Relaxed structures: Fm-3m Ca(111) on P63/mmc Er(0001)

7 cells of Ca(111) on 9 of Er(0001), with [12-3] along [11-20]; the film is strained by +3.0% and +3.0% in the plane and −0.8% along its normal. The learned potential PET-MAD placed the film on the substrate, for up to three pairs of terminations. DFT then relaxed up to 6 Å on each side of the interface, with the rest of the substrate held and the rest of the film rigid, and the same atoms of each slab alone.

The interface (Ca28Er45), relaxed in r2SCAN+rVV10:
73
Lattice="10.7054 0 0 -5.3527 9.2712 0 0 0 38.4" pbc="T T F"
Er 1.785 1.017 7.167
Er 5.353 1.017 7.167
Er 8.922 1.017 7.167
Er 0.001 4.107 7.167
Er 3.569 4.107 7.167
Er 7.138 4.107 7.167
Er -1.784 7.197 7.167
Er 1.785 7.197 7.167
Er 5.353 7.197 7.167
Er 0.001 2.058 9.94
Er 3.569 2.058 9.94
Er 7.138 2.058 9.94
Er -1.784 5.148 9.94
Er 1.785 5.148 9.94
Er 5.353 5.148 9.94
Er -3.568 8.238 9.94
Er 0.001 8.238 9.94
Er 3.569 8.238 9.94
Er 1.784 1.03 12.829
Er 5.353 1.03 12.829
Er 8.921 1.03 12.829
Er 0 4.12 12.829
Er 3.569 4.12 12.829
Er 7.137 4.12 12.829
Er -1.784 7.211 12.829
Er 1.784 7.211 12.829
Er 5.353 7.211 12.829
Er 0.016 2.062 15.538
Er 3.535 2.039 15.605
Er 7.092 2.095 15.594
Er -1.734 5.119 15.617
Er 5.353 5.145 15.605
Er 1.839 5.187 15.607
Er -3.58 8.174 15.588
Er -0.017 8.25 15.649
Er 3.552 8.297 15.585
Er 1.717 0.867 18.231
Er 8.909 1.201 18.212
Er 0.209 4.07 18.281
Er 5.187 7.194 18.348
Er 5.336 1.04 18.405
Er 3.651 4.004 18.394
Er 7.188 4.228 18.391
Er -1.765 7.146 18.395
Er 1.785 7.288 18.389
Ca 9.036 0.266 21.47
Ca 2.151 1.787 21.476
Ca 5.934 2.991 21.516
Ca -1.03 4.336 21.472
Ca 2.873 5.67 21.482
Ca -3.933 7.008 21.485
Ca -0.158 8.308 21.515
Ca 4.389 1.244 24.725
Ca 8.224 2.548 24.717
Ca 1.33 3.898 24.717
Ca 5.163 5.22 24.707
Ca -1.72 6.531 24.727
Ca 2.108 7.864 24.732
Ca -4.77 9.196 24.717
Ca 6.676 0.793 27.884
Ca -0.206 2.117 27.884
Ca 3.617 3.442 27.884
Ca 7.44 4.766 27.884
Ca 0.558 6.09 27.884
Ca 4.382 7.415 27.884
Ca -2.501 8.739 27.884
Ca 8.967 0.358 30.991
Ca 2.085 1.683 30.991
Ca 5.908 3.007 30.991
Ca -0.974 4.332 30.991
Ca 2.849 5.656 30.991
Ca 6.673 6.98 30.991
Ca -0.209 8.305 30.991

The strained slab of Fm-3m Ca(111) alone (Ca28), relaxed in r2SCAN+rVV10:
28
Lattice="10.7054 0 0 -5.3527 9.2712 0 0 0 22.4" pbc="T T F"
Ca 8.997 0.36 6.524
Ca 2.115 1.685 6.524
Ca 5.939 3.008 6.524
Ca -0.944 4.333 6.525
Ca 2.88 5.659 6.523
Ca -4.001 6.982 6.524
Ca -0.18 8.306 6.527
Ca 4.403 1.248 9.609
Ca 8.229 2.571 9.608
Ca 1.346 3.898 9.608
Ca 5.169 5.222 9.608
Ca -1.712 6.544 9.61
Ca 2.111 7.872 9.61
Ca -4.77 9.195 9.608
Ca 6.694 0.806 12.771
Ca -0.188 2.131 12.771
Ca 3.635 3.455 12.771
Ca 7.458 4.78 12.771
Ca 0.576 6.104 12.771
Ca 4.4 7.429 12.771
Ca -2.482 8.753 12.771
Ca 8.985 0.372 15.877
Ca 2.103 1.696 15.877
Ca 5.926 3.021 15.877
Ca -0.956 4.345 15.877
Ca 2.867 5.67 15.877
Ca -4.015 6.994 15.877
Ca -0.191 8.319 15.877
